Relaxed structures from a DFT study of B at the Σ9 (221)[1-10] symmetric tilt grain boundary in bcc Mo

They can include metastable forms and reference structures, such as a clean host or a free molecule. Learned potentials proposed many of the starting structures, and made any amorphous part.

A slab (Mo143), relaxed in r2SCAN with the first 21 atoms held:
143
Lattice="6.6838 6.6838 0 -6.6838 6.6838 0 0 0 37.46" pbc="T T F"
Mo -2.228 5.254 17.166
Mo 2.228 5.254 17.166
Mo 0 11.938 17.166
Mo -4.456 6.879 17.912
Mo 0 6.879 17.912
Mo 4.456 6.879 17.912
Mo 0 1.675 18.195
Mo -2.228 8.359 18.195
Mo 2.228 8.358 18.195
Mo 0 4.345 19.529
Mo -2.228 5.86 19.489
Mo 2.228 5.86 19.489
Mo -2.228 11.029 19.529
Mo 2.228 11.029 19.529
Mo 0 12.543 19.489
Mo -2.228 2.831 19.951
Mo 2.228 2.831 19.951
Mo 0 9.515 19.951
Mo 0 1.418 20.765
Mo -2.228 8.102 20.765
Mo 2.228 8.101 20.765
Mo 0 0.928 6.49
Mo -2.228 7.612 6.49
Mo 2.228 7.612 6.49
Mo -2.228 2.349 6.949
Mo 2.228 2.349 6.949
Mo 0 9.033 6.949
Mo 0 3.864 7.421
Mo -2.228 10.548 7.421
Mo 2.228 10.548 7.421
Mo -2.228 5.33 7.856
Mo 2.228 5.33 7.856
Mo 0 12.014 7.856
Mo -4.456 6.792 8.296
Mo 0 6.792 8.296
Mo 4.456 6.792 8.296
Mo 0 1.588 8.866
Mo -2.228 8.272 8.866
Mo 2.228 8.272 8.866
Mo -2.228 3.065 9.404
Mo 2.228 3.066 9.404
Mo 0 9.749 9.404
Mo -4.456 4.556 9.908
Mo 0 4.556 9.908
Mo 4.456 4.556 9.908
Mo -2.228 6.049 10.448
Mo 2.228 6.049 10.448
Mo 0 12.733 10.448
Mo -4.456 7.539 10.975
Mo 0 7.539 10.975
Mo 4.456 7.539 10.975
Mo 0 2.344 11.536
Mo -2.228 9.028 11.536
Mo 2.228 9.028 11.536
Mo -2.228 3.833 12.049
Mo 2.228 3.833 12.049
Mo 0 10.517 12.049
Mo -4.456 5.326 12.558
Mo 0 5.326 12.558
Mo 4.456 5.326 12.558
Mo 0 0.123 13.097
Mo -2.228 6.807 13.097
Mo 2.228 6.807 13.097
Mo -4.456 8.284 13.626
Mo 0 8.284 13.626
Mo 4.456 8.284 13.626
Mo 0 3.094 14.128
Mo -2.228 9.778 14.128
Mo 2.228 9.778 14.128
Mo -2.228 4.568 14.644
Mo 2.228 4.568 14.644
Mo 0 11.252 14.644
Mo -4.456 6.059 15.196
Mo 0 6.059 15.196
Mo 4.456 6.059 15.196
Mo 0 0.858 15.712
Mo -2.228 7.542 15.711
Mo 2.228 7.542 15.711
Mo -2.228 2.339 16.264
Mo 2.228 2.339 16.264
Mo 0 9.022 16.264
Mo 0 3.828 16.748
Mo -2.228 10.511 16.748
Mo 2.228 10.511 16.748
Mo -4.454 6.589 21.266
Mo 0 6.59 21.267
Mo 4.454 6.589 21.266
Mo -2.231 5.024 21.813
Mo 2.231 5.025 21.813
Mo 0 11.711 21.816
Mo 0 3.577 22.235
Mo -2.225 10.258 22.229
Mo 2.224 10.258 22.229
Mo -4.457 8.779 22.794
Mo 0 8.779 22.795
Mo 4.457 8.779 22.794
Mo 0 0.63 23.337
Mo -2.228 7.313 23.349
Mo 2.228 7.313 23.349
Mo 0 5.807 23.842
Mo -4.462 5.815 23.855
Mo 4.462 5.815 23.855
Mo -2.234 4.328 24.362
Mo 2.234 4.328 24.362
Mo 0 11.008 24.371
Mo 0 2.839 24.895
Mo -2.227 9.532 24.894
Mo 2.227 9.532 24.894
Mo -4.461 8.039 25.41
Mo 0 8.04 25.418
Mo 4.461 8.039 25.41
Mo -2.225 6.553 25.929
Mo 2.224 6.553 25.929
Mo 0 13.225 25.969
Mo 0 5.045 26.479
Mo -4.465 5.057 26.499
Mo 4.465 5.057 26.499
Mo -2.232 3.568 27.012
Mo 2.232 3.568 27.012
Mo 0 10.253 27.027
Mo -2.244 8.767 27.537
Mo 2.243 8.767 27.537
Mo 0 2.066 27.568
Mo -4.446 7.265 28.061
Mo 0 7.284 28.065
Mo 4.446 7.264 28.061
Mo -2.225 5.795 28.582
Mo 2.225 5.795 28.582
Mo 0 12.472 28.696
Mo 0 4.315 29.141
Mo -2.197 11.003 29.137
Mo 2.196 11.003 29.137
Mo -2.231 2.876 29.597
Mo 2.231 2.876 29.597
Mo 0 9.52 29.557
Mo 0 1.383 30.017
Mo -2.25 8.068 30.033
Mo 2.25 8.068 30.033
Mo 0 6.543 30.506
Mo -4.379 6.613 30.48
Mo 4.379 6.613 30.48
Mo -2.221 5.116 30.949
Mo 2.221 5.116 30.949

A slab (BMo144), relaxed in r2SCAN with the first 21 atoms held:
145
Lattice="6.6838 6.6838 0 -6.6838 6.6838 0 0 0 37.46" pbc="T T F"
Mo -2.228 5.254 17.166
Mo 2.228 5.254 17.166
Mo 0 11.938 17.166
Mo -4.456 6.879 17.912
Mo 0 6.879 17.912
Mo 4.456 6.879 17.912
Mo 0 1.674 18.195
Mo -2.228 8.359 18.195
Mo 2.228 8.358 18.195
Mo 0 4.345 19.529
Mo -2.228 5.859 19.489
Mo 2.228 5.86 19.489
Mo -2.228 11.029 19.529
Mo 2.228 11.029 19.529
Mo 0 12.543 19.489
Mo -2.228 2.831 19.951
Mo 2.228 2.831 19.951
Mo 0 9.515 19.951
Mo 0 1.417 20.765
Mo -2.228 8.102 20.765
Mo 2.228 8.101 20.765
Mo 0 0.93 6.497
Mo -2.228 7.614 6.497
Mo 2.228 7.614 6.497
Mo -2.228 2.351 6.954
Mo 2.228 2.351 6.954
Mo 0 9.034 6.954
Mo 0 3.865 7.426
Mo -2.228 10.549 7.426
Mo 2.228 10.549 7.426
Mo -2.228 5.331 7.861
Mo 2.228 5.332 7.861
Mo 0 12.015 7.861
Mo -4.456 6.792 8.301
Mo 0 6.792 8.301
Mo 4.456 6.793 8.301
Mo 0 1.589 8.871
Mo -2.228 8.273 8.871
Mo 2.228 8.273 8.871
Mo -2.228 3.066 9.409
Mo 2.228 3.066 9.409
Mo 0 9.75 9.409
Mo -4.456 4.557 9.913
Mo 0 4.557 9.913
Mo 4.456 4.557 9.913
Mo -2.228 6.05 10.452
Mo 2.228 6.05 10.452
Mo 0 12.734 10.452
Mo -4.456 7.539 10.979
Mo 0 7.539 10.979
Mo 4.456 7.539 10.979
Mo 0 2.345 11.54
Mo -2.228 9.028 11.54
Mo 2.228 9.028 11.54
Mo -2.228 3.833 12.052
Mo 2.228 3.833 12.052
Mo 0 10.517 12.052
Mo -4.456 5.326 12.561
Mo 0 5.326 12.561
Mo 4.456 5.326 12.561
Mo 0 0.123 13.1
Mo -2.228 6.807 13.1
Mo 2.228 6.807 13.1
Mo -4.456 8.284 13.628
Mo 0 8.284 13.629
Mo 4.456 8.284 13.628
Mo 0 3.094 14.13
Mo -2.228 9.778 14.13
Mo 2.228 9.778 14.13
Mo -2.228 4.568 14.646
Mo 2.228 4.568 14.646
Mo 0 11.252 14.645
Mo -4.456 6.059 15.198
Mo 0 6.059 15.198
Mo 4.456 6.059 15.198
Mo 0 0.858 15.712
Mo -2.228 7.542 15.712
Mo 2.228 7.542 15.713
Mo -2.228 2.338 16.265
Mo 2.228 2.338 16.265
Mo 0 9.023 16.265
Mo 0.001 3.828 16.749
Mo -2.228 10.512 16.749
Mo 2.228 10.512 16.749
Mo -4.456 6.592 21.266
Mo -0.002 6.592 21.255
Mo 4.457 6.592 21.263
Mo -2.224 5.029 21.816
Mo 2.225 5.029 21.816
Mo 0 11.711 21.815
Mo 0.001 3.576 22.227
Mo -2.227 10.26 22.229
Mo 2.225 10.262 22.23
Mo -4.453 8.779 22.797
Mo -0.001 8.776 22.789
Mo 4.453 8.779 22.796
Mo 0 0.629 23.347
Mo -2.228 7.314 23.348
Mo 2.227 7.316 23.339
Mo -4.455 5.808 23.848
Mo 4.454 5.812 23.85
Mo 0.002 5.813 23.86
Mo -2.235 4.319 24.354
Mo 2.236 4.322 24.358
Mo -0.002 11.013 24.367
Mo 0 2.846 24.891
Mo -2.222 9.528 24.901
Mo 2.22 9.522 24.9
Mo -4.454 8.041 25.417
Mo 0 8.047 25.414
Mo 4.452 8.037 25.413
Mo 2.234 6.549 25.942
Mo -2.238 6.553 25.937
Mo 0.003 13.233 25.929
Mo -0.001 5.069 26.443
Mo -4.452 5.048 26.486
Mo 4.454 5.051 26.491
Mo -2.238 3.56 27.009
Mo 2.232 3.562 27.011
Mo -0.003 10.257 27.035
Mo 0 2.073 27.525
Mo -2.229 8.769 27.557
Mo 2.222 8.762 27.557
Mo -0.009 7.267 28.044
Mo -4.465 7.272 28.073
Mo 4.481 7.266 28.078
Mo -2.234 5.799 28.592
Mo 2.224 5.803 28.583
Mo 0.006 12.466 28.581
Mo -0.022 4.302 29.032
Mo -2.26 11.001 29.167
Mo 2.231 10.979 29.189
Mo -0.005 9.508 29.615
Mo -2.27 2.827 29.65
Mo 2.246 2.894 29.658
Mo 2.215 8.023 30.04
Mo -0.01 1.418 30.111
Mo -2.228 8.051 30.058
Mo 0.011 6.508 30.532
Mo -4.485 6.599 30.534
Mo 4.507 6.574 30.502
B 1.686 4.94 30.573
Mo 0.026 11.849 30.94
Mo -2.137 5.09 30.993
Mo 0.053 3.668 31.421

A slab (Mo144), relaxed in r2SCAN with the first 21 atoms held:
144
Lattice="6.6838 6.6838 0 -6.6838 6.6838 0 0 0 37.46" pbc="T T F"
Mo -2.228 5.254 17.166
Mo 2.228 5.254 17.166
Mo 0 11.938 17.166
Mo -4.456 6.879 17.912
Mo 0 6.879 17.912
Mo 4.456 6.879 17.912
Mo 0 1.674 18.195
Mo -2.228 8.359 18.195
Mo 2.228 8.358 18.195
Mo 0 4.345 19.529
Mo -2.228 5.859 19.489
Mo 2.228 5.86 19.489
Mo -2.228 11.029 19.529
Mo 2.228 11.029 19.529
Mo 0 12.543 19.489
Mo -2.228 2.831 19.951
Mo 2.228 2.831 19.951
Mo 0 9.515 19.951
Mo 0 1.417 20.765
Mo -2.228 8.102 20.765
Mo 2.228 8.101 20.765
Mo 0 0.929 6.495
Mo -2.228 7.613 6.495
Mo 2.228 7.613 6.495
Mo -2.228 2.35 6.952
Mo 2.228 2.35 6.953
Mo 0 9.034 6.953
Mo 0 3.865 7.425
Mo -2.228 10.549 7.425
Mo 2.228 10.549 7.425
Mo -2.228 5.331 7.859
Mo 2.228 5.331 7.859
Mo 0 12.015 7.859
Mo -4.456 6.792 8.3
Mo 0 6.792 8.3
Mo 4.456 6.792 8.3
Mo 0 1.588 8.869
Mo -2.228 8.272 8.869
Mo 2.228 8.272 8.869
Mo -2.228 3.066 9.407
Mo 2.228 3.066 9.407
Mo 0 9.75 9.407
Mo -4.456 4.557 9.911
Mo 0 4.557 9.911
Mo 4.456 4.557 9.911
Mo -2.228 6.05 10.451
Mo 2.228 6.05 10.451
Mo 0 12.733 10.451
Mo -4.456 7.539 10.978
Mo 0 7.539 10.978
Mo 4.456 7.539 10.978
Mo 0 2.344 11.539
Mo -2.228 9.028 11.539
Mo 2.228 9.028 11.539
Mo -2.228 3.833 12.051
Mo 2.228 3.833 12.051
Mo 0 10.517 12.052
Mo -4.456 5.326 12.56
Mo 0 5.326 12.56
Mo 4.456 5.326 12.56
Mo 0 0.123 13.099
Mo -2.228 6.807 13.099
Mo 2.228 6.807 13.099
Mo -4.456 8.284 13.627
Mo 0 8.284 13.628
Mo 4.456 8.284 13.628
Mo 0 3.094 14.129
Mo -2.228 9.778 14.129
Mo 2.228 9.778 14.129
Mo -2.228 4.568 14.645
Mo 2.228 4.568 14.645
Mo 0 11.252 14.645
Mo -4.456 6.059 15.197
Mo 0 6.059 15.197
Mo 4.456 6.059 15.197
Mo 0 0.857 15.712
Mo -2.228 7.542 15.712
Mo 2.228 7.542 15.713
Mo -2.228 2.339 16.265
Mo 2.228 2.338 16.264
Mo 0 9.023 16.264
Mo 0.001 3.827 16.749
Mo -2.228 10.511 16.748
Mo 2.228 10.512 16.749
Mo -4.457 6.59 21.265
Mo -0.001 6.592 21.253
Mo 4.457 6.59 21.264
Mo -2.223 5.028 21.816
Mo 2.224 5.029 21.817
Mo -0.002 11.71 21.815
Mo 0.001 3.575 22.228
Mo -2.23 10.26 22.229
Mo 2.225 10.262 22.233
Mo -4.454 8.778 22.798
Mo 0 8.776 22.789
Mo 4.453 8.779 22.796
Mo 0 0.628 23.349
Mo -2.229 7.313 23.349
Mo 2.226 7.315 23.338
Mo -4.456 5.808 23.846
Mo 0.004 5.813 23.864
Mo 4.449 5.814 23.855
Mo -2.233 4.322 24.355
Mo 2.233 4.322 24.362
Mo -0.006 11.012 24.365
Mo -0.001 2.847 24.888
Mo -2.223 9.527 24.897
Mo 2.221 9.521 24.898
Mo -4.455 8.043 25.421
Mo 0.002 8.044 25.413
Mo 4.45 8.04 25.414
Mo -2.238 6.551 25.936
Mo 0.003 13.235 25.93
Mo 2.231 6.543 25.967
Mo -0.002 5.067 26.449
Mo -4.455 5.045 26.485
Mo 4.447 5.052 26.488
Mo -2.234 3.56 27.006
Mo 2.234 3.567 27.013
Mo -0.005 10.26 27.026
Mo -0.009 2.077 27.521
Mo -2.22 8.765 27.546
Mo 2.218 8.759 27.563
Mo -0.01 7.269 28.05
Mo -4.455 7.281 28.082
Mo 4.469 7.26 28.076
Mo -2.231 5.781 28.588
Mo 2.239 5.794 28.643
Mo 0.002 12.476 28.576
Mo 0.034 4.319 29.058
Mo -2.264 10.997 29.143
Mo 2.225 10.999 29.172
Mo -2.257 2.843 29.646
Mo 2.247 2.847 29.636
Mo -0.007 9.542 29.608
Mo 2.208 8.054 30.022
Mo -0.021 1.418 30.102
Mo -2.209 8.052 30.067
Mo -4.458 6.579 30.524
Mo -0.06 6.582 30.506
Mo 4.484 6.586 30.502
Mo -0.002 11.851 30.931
Mo -2.131 5.067 30.991
Mo 0.08 3.621 31.348
